Relaxed structures from a DFT study of the perfect 60° dislocation in ZnTe (F-43m)

They can include metastable forms and reference structures, such as a clean host or a free molecule. Learned potentials proposed many of the starting structures, and made any amorphous part.

A clean dipole's atoms and cell (144 Te and 144 Zn atoms), relaxed in r2SCAN:
288
Lattice="18.7181 -21.1942 -2.1523 26.1979 21.1942 2.1655 0 0 8.6483" pbc="T T T"
Te 15.596 -16.337 0.007
Te 23.082 -16.337 0.01
Zn 18.092 -15.453 0.009
Zn 25.578 -15.452 0.01
Te 18.091 -12.805 0.007
Te 25.576 -12.804 0.01
Zn 13.101 -11.921 0.006
Zn 20.586 -11.92 0.008
Zn 28.072 -11.92 0.01
Te 13.1 -9.272 0.005
Te 20.585 -9.272 0.007
Te 28.072 -9.271 0.009
Zn 8.11 -8.388 0.004
Zn 15.595 -8.388 0.006
Zn 23.081 -8.388 0.008
Zn 30.568 -8.388 0.01
Te 8.109 -5.74 0.004
Te 15.595 -5.74 0.005
Te 23.08 -5.74 0.007
Te 30.567 -5.739 0.01
Zn 10.605 -4.856 0.004
Zn 18.09 -4.855 0.006
Zn 25.576 -4.855 0.008
Zn 33.063 -4.855 0.011
Te 3.119 -2.207 0.001
Te 10.604 -2.207 0.003
Te 18.09 -2.207 0.004
Te 25.575 -2.207 0.007
Te 33.062 -2.207 0.01
Te 40.548 -2.207 0.012
Zn 5.614 -1.323 0.002
Zn 13.099 -1.323 0.003
Zn 20.585 -1.323 0.006
Zn 28.071 -1.323 0.008
Zn 35.558 -1.323 0.01
Zn 43.044 -1.323 0.013
Zn 19.341 -18.985 2.172
Te 19.339 -16.337 2.171
Zn 14.349 -15.453 2.169
Zn 21.835 -15.452 2.172
Te 14.348 -12.805 2.168
Te 21.834 -12.804 2.171
Zn 16.844 -11.92 2.169
Zn 24.329 -11.92 2.172
Te 9.357 -9.273 2.166
Te 16.842 -9.272 2.169
Te 24.329 -9.271 2.17
Te 31.815 -9.271 2.172
Zn 11.852 -8.388 2.167
Zn 19.338 -8.388 2.169
Zn 26.824 -8.387 2.171
Zn 34.311 -8.387 2.174
Te 11.852 -5.74 2.166
Te 19.337 -5.74 2.168
Te 26.824 -5.739 2.17
Te 34.31 -5.739 2.173
Zn 6.862 -4.855 2.166
Zn 14.347 -4.855 2.167
Zn 21.833 -4.855 2.169
Zn 29.32 -4.855 2.172
Zn 36.806 -4.856 2.174
Te 6.861 -2.207 2.164
Te 14.346 -2.207 2.165
Te 21.832 -2.207 2.168
Te 29.318 -2.207 2.171
Te 36.805 -2.207 2.172
Zn 1.871 -1.323 2.163
Zn 9.357 -1.323 2.165
Zn 16.842 -1.323 2.166
Zn 24.328 -1.323 2.169
Zn 31.814 -1.323 2.172
Zn 39.3 -1.324 2.174
Te 1.87 1.325 2.162
Te 9.355 1.326 2.163
Te 16.841 1.326 2.165
Te 24.327 1.325 2.168
Te 31.813 1.325 2.17
Te 39.299 1.325 2.172
Zn 4.366 2.209 2.163
Zn 11.851 2.21 2.164
Zn 19.337 2.209 2.167
Zn 26.823 2.209 2.169
Zn 34.309 2.209 2.171
Zn 41.795 2.209 2.174
Te 11.85 4.858 2.163
Te 19.336 4.858 2.166
Te 26.822 4.858 2.169
Te 34.308 4.857 2.17
Zn 14.346 5.742 2.164
Zn 21.832 5.742 2.167
Zn 29.318 5.742 2.169
Zn 36.804 5.741 2.171
Te 14.345 8.39 2.163
Te 21.831 8.39 2.166
Te 29.317 8.39 2.169
Te 36.803 8.389 2.17
Zn 16.841 9.275 2.165
Zn 24.327 9.274 2.168
Zn 31.813 9.274 2.169
Te 16.841 11.923 2.164
Te 24.326 11.922 2.166
Te 31.812 11.922 2.169
Zn 19.336 12.807 2.166
Zn 26.822 12.807 2.168
Te 19.335 15.455 2.164
Te 26.822 15.455 2.167
Zn 21.831 16.339 2.165
Zn 29.317 16.339 2.168
Te 15.596 -16.337 4.331
Te 23.082 -16.337 4.334
Zn 18.092 -15.453 4.333
Zn 25.578 -15.452 4.334
Te 18.091 -12.805 4.331
Te 25.576 -12.804 4.334
Zn 13.101 -11.921 4.33
Zn 20.586 -11.92 4.332
Zn 28.072 -11.92 4.334
Te 13.1 -9.272 4.329
Te 20.585 -9.272 4.331
Te 28.072 -9.271 4.334
Zn 8.11 -8.388 4.328
Zn 15.595 -8.388 4.331
Zn 23.081 -8.388 4.332
Zn 30.568 -8.388 4.334
Te 8.109 -5.74 4.328
Te 15.595 -5.74 4.329
Te 23.08 -5.74 4.331
Te 30.567 -5.739 4.334
Zn 10.605 -4.856 4.328
Zn 18.09 -4.855 4.33
Zn 25.576 -4.855 4.332
Zn 33.063 -4.855 4.335
Te 3.119 -2.207 4.325
Te 10.604 -2.207 4.327
Te 18.09 -2.207 4.328
Te 25.575 -2.207 4.331
Te 33.062 -2.207 4.334
Te 40.548 -2.207 4.336
Zn 5.614 -1.323 4.326
Zn 13.099 -1.323 4.327
Zn 20.585 -1.323 4.33
Zn 28.071 -1.323 4.332
Zn 35.558 -1.323 4.334
Zn 43.044 -1.323 4.337
Te 5.613 1.326 4.325
Te 13.098 1.326 4.326
Te 20.584 1.325 4.329
Te 28.07 1.326 4.331
Te 35.556 1.325 4.333
Te 43.042 1.325 4.336
Zn 8.109 2.21 4.325
Zn 15.594 2.21 4.327
Zn 23.08 2.209 4.33
Zn 30.566 2.209 4.332
Zn 38.052 2.208 4.334
Te 8.107 4.858 4.324
Te 15.593 4.858 4.326
Te 23.079 4.857 4.33
Te 30.565 4.858 4.331
Te 38.051 4.857 4.334
Zn 10.603 5.742 4.325
Zn 18.089 5.742 4.328
Zn 25.575 5.742 4.331
Zn 33.061 5.741 4.332
Te 10.602 8.39 4.324
Te 18.088 8.39 4.327
Te 25.574 8.39 4.33
Te 33.06 8.39 4.331
Zn 13.098 9.274 4.325
Zn 20.584 9.274 4.328
Zn 28.07 9.274 4.331
Zn 35.556 9.274 4.332
Te 20.583 11.922 4.328
Te 28.069 11.923 4.33
Zn 23.079 12.806 4.328
Zn 30.565 12.807 4.331
Te 23.078 15.455 4.327
Te 30.565 15.455 4.33
Zn 25.574 16.339 4.328
Te 25.573 18.987 4.327
Zn 19.34 -18.985 6.496
Te 19.339 -16.337 6.495
Zn 14.349 -15.453 6.493
Zn 21.835 -15.453 6.496
Te 14.348 -12.805 6.493
Te 21.834 -12.804 6.495
Zn 16.844 -11.92 6.493
Zn 24.329 -11.92 6.496
Te 9.357 -9.273 6.49
Te 16.842 -9.272 6.493
Te 24.329 -9.272 6.494
Te 31.815 -9.271 6.497
Zn 11.852 -8.388 6.492
Zn 19.338 -8.388 6.493
Zn 26.824 -8.387 6.496
Zn 34.311 -8.387 6.498
Te 11.852 -5.74 6.49
Te 19.337 -5.74 6.492
Te 26.824 -5.739 6.494
Te 34.31 -5.739 6.497
Zn 6.862 -4.855 6.49
Zn 14.347 -4.855 6.491
Zn 21.833 -4.855 6.493
Zn 29.32 -4.855 6.496
Zn 36.806 -4.856 6.498
Te 6.861 -2.207 6.489
Te 14.346 -2.207 6.489
Te 21.832 -2.207 6.492
Te 29.318 -2.207 6.495
Te 36.805 -2.207 6.496
Zn 1.871 -1.323 6.487
Zn 9.357 -1.323 6.489
Zn 16.842 -1.323 6.49
Zn 24.328 -1.323 6.493
Zn 31.814 -1.323 6.496
Zn 39.3 -1.324 6.498
Te 1.87 1.325 6.487
Te 9.355 1.326 6.487
Te 16.841 1.326 6.489
Te 24.327 1.325 6.493
Te 31.813 1.325 6.494
Te 39.299 1.325 6.496
Zn 4.366 2.209 6.487
Zn 11.851 2.21 6.488
Zn 19.337 2.209 6.491
Zn 26.823 2.209 6.493
Zn 34.309 2.209 6.495
Zn 41.795 2.209 6.498
Te 11.85 4.858 6.487
Te 19.336 4.858 6.49
Te 26.822 4.858 6.493
Te 34.308 4.857 6.494
Zn 14.346 5.742 6.488
Zn 21.832 5.742 6.491
Zn 29.318 5.742 6.493
Zn 36.804 5.741 6.495
Te 14.345 8.39 6.487
Te 21.831 8.39 6.491
Te 29.317 8.39 6.493
Te 36.803 8.389 6.494
Zn 16.841 9.275 6.489
Zn 24.327 9.274 6.492
Zn 31.813 9.274 6.493
Te 16.841 11.923 6.488
Te 24.326 11.922 6.49
Te 31.812 11.922 6.494
Zn 19.336 12.807 6.49
Zn 26.822 12.807 6.492
Te 19.335 15.455 6.488
Te 26.822 15.455 6.491
Zn 21.831 16.339 6.489
Zn 29.317 16.339 6.492
Te 5.613 1.326 8.649
Zn 8.109 2.21 8.649
Te 8.107 4.858 8.649
Zn 10.603 5.742 8.649
Te 10.602 8.39 8.648
Zn 13.098 9.274 8.649
Te 13.098 1.326 8.65
Te 20.584 1.325 8.653
Te 28.07 1.326 8.655
Te 35.556 1.325 8.658
Te 43.042 1.325 8.66
Zn 15.594 2.21 8.651
Zn 23.08 2.209 8.654
Zn 30.566 2.209 8.656
Zn 38.052 2.208 8.658
Te 15.593 4.858 8.65
Te 23.079 4.857 8.654
Te 30.565 4.858 8.655
Te 38.051 4.857 8.658
Zn 18.089 5.742 8.652
Zn 25.575 5.742 8.655
Zn 33.061 5.741 8.656
Te 18.088 8.39 8.651
Te 25.574 8.39 8.654
Te 33.06 8.39 8.655
Zn 20.584 9.274 8.653
Zn 28.07 9.274 8.655
Zn 35.556 9.274 8.657
Te 20.583 11.922 8.652
Te 28.069 11.923 8.654
Zn 23.079 12.806 8.652
Zn 30.565 12.807 8.655
Te 23.078 15.455 8.651
Te 30.564 15.455 8.654
Zn 25.574 16.339 8.652
Te 25.573 18.987 8.652

A clean dipole's atoms and cell (144 Te and 144 Zn atoms), relaxed in r2SCAN:
288
Lattice="20.2675 -21.2785 -1.1323 24.1439 21.2785 1.1323 0 0 8.6483" pbc="T T T"
Te 20.407 -19.958 0.032
Te 15.795 -16.412 0.221
Te 23.197 -16.412 0.221
Zn 18.302 -15.505 0.235
Zn 25.704 -15.505 0.234
Te 18.585 -12.865 0.41
Te 25.987 -12.865 0.41
Zn 13.69 -11.958 0.423
Zn 21.092 -11.958 0.423
Zn 28.494 -11.959 0.423
Te 13.974 -9.319 0.598
Te 21.376 -9.319 0.598
Te 28.777 -9.319 0.598
Zn 9.079 -8.412 0.612
Zn 16.481 -8.412 0.612
Zn 23.883 -8.412 0.612
Zn 31.284 -8.413 0.612
Te 9.362 -5.772 0.787
Te 16.764 -5.772 0.787
Te 24.166 -5.773 0.787
Te 31.568 -5.773 0.787
Zn 11.869 -4.865 0.801
Zn 19.271 -4.866 0.801
Zn 26.673 -4.866 0.801
Zn 34.075 -4.866 0.801
Te 4.751 -2.226 0.976
Te 12.153 -2.226 0.976
Te 19.555 -2.226 0.976
Te 26.956 -2.226 0.976
Te 34.358 -2.226 0.976
Te 41.76 -2.226 0.976
Zn 7.258 -1.319 0.989
Zn 14.66 -1.318 0.99
Zn 22.062 -1.32 0.99
Zn 29.463 -1.32 0.99
Zn 36.865 -1.32 0.99
Te 7.541 1.32 1.165
Te 14.942 1.321 1.165
Te 22.344 1.32 1.164
Te 29.747 1.32 1.165
Te 37.149 1.32 1.165
Zn 2.646 2.227 1.178
Zn 10.048 2.227 1.178
Zn 17.448 2.226 1.177
Zn 24.851 2.226 1.178
Zn 32.254 2.227 1.178
Zn 39.656 2.227 1.178
Te 10.331 4.867 1.353
Te 17.732 4.866 1.353
Te 25.135 4.866 1.353
Te 32.537 4.867 1.353
Zn 12.838 5.774 1.367
Zn 20.239 5.772 1.367
Zn 27.642 5.773 1.367
Zn 35.044 5.773 1.367
Te 13.121 8.413 1.542
Te 20.523 8.413 1.542
Te 27.925 8.413 1.542
Te 35.327 8.413 1.542
Zn 15.628 9.32 1.556
Zn 23.03 9.319 1.556
Zn 30.432 9.32 1.556
Te 15.912 11.959 1.731
Te 23.314 11.959 1.731
Te 30.716 11.96 1.731
Zn 18.419 12.866 1.744
Zn 25.821 12.866 1.744
Te 18.702 15.506 1.92
Te 26.104 15.506 1.919
Zn 21.209 16.412 1.933
Zn 28.611 16.413 1.933
Zn 24 19.959 2.122
Zn 19.213 -19.051 2.208
Te 19.496 -16.412 2.383
Zn 22.003 -15.505 2.397
Te 14.884 -12.865 2.572
Te 22.286 -12.865 2.572
Te 29.688 -12.866 2.572
Zn 17.392 -11.958 2.585
Zn 24.793 -11.959 2.585
Te 10.273 -9.319 2.761
Te 17.675 -9.319 2.76
Te 25.076 -9.319 2.76
Te 32.478 -9.319 2.76
Zn 12.78 -8.412 2.774
Zn 20.182 -8.412 2.774
Zn 27.583 -8.413 2.774
Te 5.661 -5.772 2.949
Te 13.063 -5.772 2.949
Te 20.465 -5.772 2.949
Te 27.867 -5.773 2.949
Te 35.269 -5.773 2.949
Zn 8.168 -4.865 2.963
Zn 15.57 -4.865 2.962
Zn 22.972 -4.866 2.963
Zn 30.374 -4.866 2.963
Zn 37.776 -4.866 2.963
Te 8.452 -2.226 3.138
Te 15.854 -2.225 3.138
Te 23.255 -2.226 3.138
Te 30.657 -2.226 3.138
Te 38.059 -2.226 3.138
Zn 3.557 -1.319 3.151
Zn 10.959 -1.319 3.151
Zn 18.361 -1.319 3.151
Zn 25.762 -1.32 3.152
Zn 33.164 -1.32 3.152
Zn 40.566 -1.319 3.151
Te 3.84 1.32 3.327
Te 11.242 1.32 3.326
Te 18.643 1.321 3.326
Te 26.045 1.32 3.327
Te 33.448 1.32 3.327
Te 40.85 1.32 3.327
Zn 6.347 2.227 3.34
Zn 13.748 2.228 3.341
Zn 21.15 2.226 3.34
Zn 28.552 2.226 3.34
Zn 35.955 2.227 3.34
Te 6.63 4.867 3.515
Te 14.031 4.867 3.515
Te 21.434 4.866 3.515
Te 28.836 4.866 3.515
Te 36.238 4.867 3.515
Zn 9.137 5.773 3.529
Zn 16.538 5.773 3.529
Zn 23.94 5.773 3.529
Zn 31.343 5.773 3.529
Zn 38.745 5.774 3.529
Te 16.822 8.413 3.704
Te 24.224 8.413 3.704
Te 31.626 8.413 3.704
Zn 11.927 9.319 3.717
Zn 19.329 9.319 3.718
Zn 26.731 9.319 3.718
Zn 34.133 9.32 3.718
Te 19.613 11.959 3.893
Te 27.015 11.959 3.893
Zn 14.718 12.866 3.906
Zn 22.12 12.866 3.906
Zn 29.522 12.866 3.907
Te 22.403 15.506 4.082
Zn 24.91 16.412 4.095
Te 25.194 19.052 4.27
Te 20.407 -19.958 4.356
Te 15.795 -16.412 4.545
Te 23.197 -16.412 4.545
Zn 18.302 -15.505 4.559
Zn 25.704 -15.505 4.559
Te 18.585 -12.865 4.734
Te 25.987 -12.865 4.734
Zn 13.69 -11.959 4.748
Zn 21.092 -11.958 4.748
Zn 28.494 -11.959 4.747
Te 13.974 -9.319 4.923
Te 21.376 -9.319 4.923
Te 28.777 -9.319 4.923
Zn 9.079 -8.412 4.936
Zn 16.481 -8.412 4.936
Zn 23.883 -8.412 4.936
Zn 31.284 -8.413 4.936
Te 9.362 -5.772 5.111
Te 16.764 -5.772 5.111
Te 24.166 -5.773 5.111
Te 31.568 -5.773 5.111
Zn 11.869 -4.865 5.125
Zn 19.271 -4.866 5.125
Zn 26.673 -4.866 5.125
Zn 34.075 -4.866 5.125
Te 4.75 -2.226 5.3
Te 12.153 -2.226 5.3
Te 19.554 -2.226 5.3
Te 26.956 -2.226 5.3
Te 34.358 -2.226 5.3
Te 41.76 -2.226 5.3
Zn 7.258 -1.32 5.314
Zn 14.66 -1.319 5.314
Zn 22.061 -1.32 5.314
Zn 29.463 -1.32 5.314
Zn 36.865 -1.32 5.314
Te 7.541 1.32 5.488
Te 14.942 1.321 5.49
Te 22.344 1.32 5.489
Te 29.747 1.32 5.489
Te 37.149 1.32 5.489
Zn 2.646 2.227 5.502
Zn 10.047 2.227 5.501
Zn 17.449 2.227 5.502
Zn 24.851 2.226 5.502
Zn 32.254 2.227 5.502
Zn 39.656 2.227 5.502
Te 10.331 4.867 5.678
Te 17.732 4.866 5.677
Te 25.135 4.866 5.678
Te 32.537 4.867 5.678
Zn 12.838 5.773 5.691
Zn 20.239 5.772 5.691
Zn 27.642 5.773 5.691
Zn 35.044 5.773 5.691
Te 13.121 8.413 5.866
Te 20.523 8.413 5.866
Te 27.925 8.413 5.866
Te 35.327 8.413 5.866
Zn 15.628 9.319 5.88
Zn 23.03 9.319 5.88
Zn 30.432 9.32 5.88
Te 15.912 11.959 6.055
Te 23.314 11.959 6.055
Te 30.716 11.96 6.055
Zn 18.419 12.866 6.069
Zn 25.821 12.866 6.069
Te 18.702 15.506 6.244
Te 26.104 15.506 6.244
Zn 21.209 16.412 6.257
Zn 28.611 16.413 6.257
Zn 24 19.959 6.446
Zn 19.213 -19.051 6.532
Te 19.496 -16.412 6.707
Zn 22.003 -15.505 6.721
Te 14.885 -12.865 6.896
Te 22.286 -12.865 6.896
Te 29.687 -12.866 6.896
Zn 17.392 -11.958 6.91
Zn 24.793 -11.959 6.91
Te 10.273 -9.319 7.085
Te 17.675 -9.318 7.085
Te 25.076 -9.319 7.085
Te 32.478 -9.319 7.085
Zn 12.78 -8.412 7.098
Zn 20.182 -8.412 7.098
Zn 27.583 -8.413 7.098
Te 5.661 -5.772 7.273
Te 13.063 -5.772 7.273
Te 20.465 -5.772 7.273
Te 27.867 -5.773 7.273
Te 35.269 -5.773 7.273
Zn 8.168 -4.866 7.287
Zn 15.57 -4.866 7.287
Zn 22.972 -4.866 7.287
Zn 30.374 -4.866 7.287
Zn 37.776 -4.866 7.287
Te 8.452 -2.226 7.462
Te 15.854 -2.226 7.462
Te 23.255 -2.226 7.462
Te 30.657 -2.226 7.462
Te 38.059 -2.226 7.462
Zn 3.557 -1.32 7.476
Zn 10.959 -1.319 7.475
Zn 18.361 -1.319 7.476
Zn 25.762 -1.32 7.476
Zn 33.164 -1.32 7.476
Zn 40.566 -1.319 7.476
Te 3.84 1.32 7.651
Te 11.24 1.321 7.65
Te 18.643 1.32 7.65
Te 26.045 1.32 7.651
Te 33.448 1.32 7.651
Te 40.85 1.32 7.651
Zn 6.347 2.227 7.664
Zn 13.746 2.227 7.665
Zn 21.15 2.226 7.664
Zn 28.552 2.226 7.665
Zn 35.955 2.227 7.664
Te 6.63 4.867 7.84
Te 14.032 4.866 7.839
Te 21.434 4.866 7.84
Te 28.836 4.866 7.84
Te 36.238 4.867 7.84
Zn 9.137 5.773 7.853
Zn 16.539 5.773 7.853
Zn 23.94 5.773 7.853
Zn 31.343 5.773 7.853
Zn 38.745 5.774 7.853
Te 16.822 8.413 8.028
Te 24.224 8.413 8.028
Te 31.626 8.413 8.028
Zn 11.926 9.319 8.042
Zn 19.329 9.319 8.042
Zn 26.731 9.319 8.042
Zn 34.133 9.32 8.042
Te 19.613 11.959 8.217
Te 27.015 11.959 8.217
Zn 14.717 12.866 8.231
Zn 22.12 12.866 8.231
Zn 29.522 12.866 8.231
Te 22.403 15.506 8.406
Zn 24.91 16.412 8.419
Te 25.193 19.052 8.594

A clean dipole's atoms and cell (144 Te and 144 Zn atoms), relaxed in r2SCAN:
288
Lattice="20.2272 -21.2335 -0.9526 24.8987 21.2335 0.8368 0 0 8.6483" pbc="T T T"
Te 21.492 -19.94 0.133
Te 26.861 -2.252 0.107
Te 19.384 -2.198 0.098
Zn 29.417 -1.463 0.136
Zn 21.866 -1.31 0.056
Te 24.547 -16.369 0.242
Te 24.624 -5.771 0.248
Zn 19.613 -4.854 0.246
Zn 14.548 -1.362 0.175
Te 17.091 -16.328 0.312
Zn 19.587 -15.444 0.262
Te 19.695 -12.792 0.331
Zn 22.2 -11.926 0.313
Te 22.205 -9.274 0.315
Zn 24.725 -8.422 0.325
Te 17.13 -5.742 0.326
Zn 27.148 -4.887 0.278
Te 27.242 -12.88 0.364
Zn 14.754 -11.905 0.414
Te 29.828 -9.294 0.424
Zn 17.217 -8.397 0.363
Te 32.354 -5.584 0.413
Te 12.271 -12.742 0.505
Zn 29.764 -11.967 0.49
Te 14.735 -9.268 0.46
Zn 32.335 -8.253 0.505
Zn 12.183 -5.026 0.507
Te 12.147 -2.343 0.484
Zn 9.742 -8.525 0.601
Zn 34.91 -4.663 0.647
Te 35.336 -1.953 0.618
Te 9.731 -5.899 0.671
Zn 4.843 -4.89 0.797
Zn 38.006 -1.255 0.822
Te 5.061 -2.256 0.891
Zn 7.519 -1.288 0.877
Zn 41.671 2.264 1.027
Te 8.728 1 1.057
Te 39.206 1.278 1.096
Zn 3.815 2.235 1.063
Zn 34.564 2.606 1.326
Zn 6.908 5.679 1.262
Zn 37.162 5.867 1.265
Te 34.653 5.176 1.39
Zn 32.143 9.322 1.474
Te 32.134 11.942 1.526
Te 12.159 4.816 1.581
Zn 29.823 5.699 1.604
Te 14.649 8.434 1.587
Te 29.711 8.356 1.587
Te 17.168 12.022 1.614
Zn 27.205 12.782 1.63
Te 32.448 1.168 1.691
Te 27.356 4.822 1.737
Zn 14.733 5.789 1.687
Te 22.243 8.405 1.703
Zn 24.749 9.264 1.676
Zn 17.178 9.356 1.658
Te 24.711 11.915 1.673
Zn 19.71 12.853 1.673
Te 27.269 15.432 1.687
Te 19.82 15.507 1.707
Zn 22.355 16.374 1.731
Te 19.875 4.899 1.784
Zn 22.395 5.755 1.78
Te 22.731 19.016 1.811
Zn 25.276 19.956 1.797
Te 17.701 1.35 1.946
Zn 27.648 2.166 1.898
Zn 20.203 2.259 1.948
Zn 13.029 2.417 1.875
Te 25.163 1.282 1.972
Te 23.098 -2.227 2.242
Zn 25.604 -1.364 2.238
Zn 18.183 -1.276 2.242
Zn 20.371 -18.98 2.303
Te 30.777 -2.12 2.334
Te 20.79 -16.346 2.416
Zn 23.319 -15.466 2.408
Te 20.853 -5.738 2.415
Zn 23.362 -4.877 2.395
Te 15.735 -2.232 2.353
Zn 15.93 -15.393 2.486
Te 23.444 -12.813 2.473
Zn 25.975 -11.969 2.517
Zn 18.474 -11.902 2.5
Te 18.46 -9.254 2.52
Te 25.998 -9.312 2.497
Zn 20.959 -8.391 2.475
Te 28.46 -5.76 2.466
Zn 15.888 -4.903 2.489
Zn 30.953 -4.698 2.521
Te 15.985 -12.759 2.565
Zn 13.476 -8.463 2.634
Zn 28.517 -8.404 2.563
Zn 10.812 -1.998 2.646
Te 11 -9.318 2.748
Te 33.598 -9.23 2.694
Te 13.433 -5.815 2.656
Zn 34.581 -0.541 2.711
Te 36.211 -5.601 2.818
Te 5.979 -5.868 2.942
Zn 8.46 -5.135 2.85
Zn 38.794 -4.817 2.917
Te 8.402 -2.523 3.009
Te 39.211 -2.178 2.989
Zn 41.806 -1.271 3.025
Zn 3.996 -1.253 3.067
Te 4.938 1.271 3.217
Te 42.764 1.292 3.181
Zn 7.608 1.98 3.227
Zn 38.26 2.377 3.266
Te 8.139 4.699 3.432
Te 38.356 4.993 3.409
Te 35.763 1.708 3.47
Zn 35.908 9.288 3.52
Zn 10.669 5.615 3.649
Zn 33.395 5.922 3.569
Te 10.821 8.305 3.634
Te 33.398 8.533 3.621
Zn 13.331 9.323 3.722
Zn 30.873 12.744 3.702
Zn 31.263 2.135 3.816
Te 31.047 4.815 3.761
Te 25.981 8.365 3.837
Te 18.458 8.452 3.835
Zn 28.467 9.219 3.758
Te 28.412 11.865 3.782
Te 20.964 11.953 3.838
Zn 23.479 12.814 3.84
Zn 15.889 12.947 3.763
Te 16.063 4.895 3.885
Zn 26.129 5.714 3.896
Zn 18.6 5.802 3.926
Zn 20.989 9.301 3.859
Te 23.576 15.466 3.886
Zn 26.078 16.358 3.861
Te 26.398 19.001 3.95
Te 23.637 4.847 3.954
Te 28.83 1.231 4.077
Te 13.936 1.257 4.07
Te 21.439 1.33 4.137
Zn 23.937 2.197 4.113
Zn 16.454 2.272 4.074
Te 26.862 -2.252 4.431
Te 19.384 -2.199 4.422
Zn 21.866 -1.31 4.381
Te 21.492 -19.94 4.457
Zn 29.417 -1.463 4.461
Zn 14.548 -1.362 4.5
Te 24.547 -16.369 4.567
Te 17.091 -16.328 4.636
Zn 19.587 -15.444 4.586
Zn 22.2 -11.926 4.637
Te 22.205 -9.274 4.639
Zn 24.725 -8.422 4.649
Te 24.624 -5.771 4.572
Zn 19.613 -4.854 4.57
Zn 27.148 -4.887 4.602
Te 27.242 -12.88 4.688
Te 19.695 -12.792 4.655
Zn 14.754 -11.905 4.739
Te 29.828 -9.294 4.748
Zn 17.217 -8.397 4.687
Te 17.129 -5.743 4.651
Te 32.354 -5.584 4.737
Te 12.271 -12.743 4.829
Zn 29.764 -11.967 4.814
Te 14.735 -9.268 4.784
Zn 32.335 -8.253 4.829
Zn 12.184 -5.026 4.831
Te 12.147 -2.343 4.809
Zn 9.742 -8.525 4.925
Te 35.336 -1.954 4.943
Te 9.731 -5.899 4.995
Zn 34.91 -4.663 4.972
Zn 4.843 -4.89 5.121
Zn 38.006 -1.255 5.146
Te 5.061 -2.256 5.215
Zn 7.519 -1.288 5.201
Te 8.728 1 5.381
Te 39.207 1.278 5.42
Zn 3.815 2.235 5.387
Zn 41.671 2.264 5.351
Zn 6.909 5.679 5.586
Zn 37.162 5.867 5.589
Zn 34.564 2.606 5.651
Te 34.653 5.176 5.714
Zn 32.143 9.322 5.798
Te 12.158 4.817 5.905
Zn 29.823 5.699 5.928
Te 14.649 8.434 5.911
Te 29.711 8.356 5.911
Te 32.134 11.942 5.851
Te 17.168 12.022 5.938
Te 32.447 1.168 6.016
Zn 14.733 5.789 6.011
Te 22.243 8.405 6.027
Zn 24.749 9.264 6.001
Zn 17.178 9.357 5.982
Te 24.711 11.915 5.998
Zn 27.205 12.782 5.954
Zn 19.71 12.853 5.998
Te 27.269 15.432 6.011
Te 19.82 15.507 6.031
Te 27.356 4.822 6.061
Te 19.875 4.899 6.109
Zn 22.395 5.755 6.104
Zn 22.355 16.374 6.055
Te 22.731 19.016 6.135
Zn 25.276 19.956 6.121
Zn 27.648 2.166 6.222
Zn 13.028 2.417 6.199
Te 17.701 1.35 6.27
Te 25.163 1.282 6.296
Zn 20.203 2.259 6.273
Zn 20.371 -18.98 6.627
Te 23.098 -2.226 6.566
Zn 25.605 -1.364 6.562
Zn 18.183 -1.276 6.566
Te 20.79 -16.346 6.74
Zn 23.319 -15.466 6.732
Te 20.853 -5.738 6.739
Zn 23.362 -4.877 6.719
Te 15.735 -2.232 6.677
Te 30.777 -2.12 6.659
Zn 15.931 -15.393 6.81
Te 23.444 -12.813 6.797
Zn 25.975 -11.969 6.841
Zn 18.474 -11.902 6.824
Te 18.46 -9.254 6.844
Te 25.998 -9.312 6.822
Zn 20.959 -8.39 6.799
Te 28.46 -5.76 6.79
Zn 15.888 -4.903 6.813
Zn 30.953 -4.698 6.845
Te 15.985 -12.759 6.889
Zn 28.517 -8.404 6.888
Te 33.598 -9.23 7.018
Zn 13.476 -8.463 6.958
Te 13.433 -5.815 6.98
Zn 10.812 -1.998 6.97
Zn 34.579 -0.54 7.034
Te 11 -9.318 7.072
Te 36.211 -5.601 7.142
Zn 8.46 -5.135 7.174
Zn 38.794 -4.817 7.241
Te 5.979 -5.868 7.266
Te 8.402 -2.523 7.333
Te 39.211 -2.177 7.313
Zn 41.806 -1.271 7.349
Zn 3.996 -1.253 7.391
Te 4.938 1.271 7.542
Te 42.763 1.292 7.505
Zn 7.608 1.98 7.551
Zn 38.26 2.377 7.59
Te 38.356 4.993 7.734
Te 35.764 1.708 7.794
Te 8.139 4.699 7.756
Zn 35.908 9.288 7.844
Zn 33.395 5.922 7.894
Te 33.398 8.533 7.945
Zn 10.669 5.615 7.974
Te 10.821 8.305 7.959
Zn 13.331 9.323 8.047
Zn 30.873 12.744 8.026
Zn 31.263 2.135 8.141
Te 31.047 4.815 8.085
Zn 28.467 9.218 8.082
Te 28.412 11.865 8.106
Zn 15.889 12.947 8.087
Te 16.063 4.895 8.209
Zn 26.129 5.714 8.22
Te 25.981 8.365 8.161
Te 18.458 8.452 8.159
Zn 20.989 9.301 8.183
Te 20.964 11.953 8.162
Zn 23.479 12.814 8.164
Te 23.575 15.466 8.21
Zn 26.078 16.358 8.185
Te 23.637 4.847 8.278
Zn 18.6 5.802 8.25
Te 26.398 19.001 8.274
Te 28.829 1.23 8.401
Te 13.936 1.257 8.394
Zn 23.938 2.197 8.437
Zn 16.454 2.272 8.398
Te 21.439 1.33 8.461
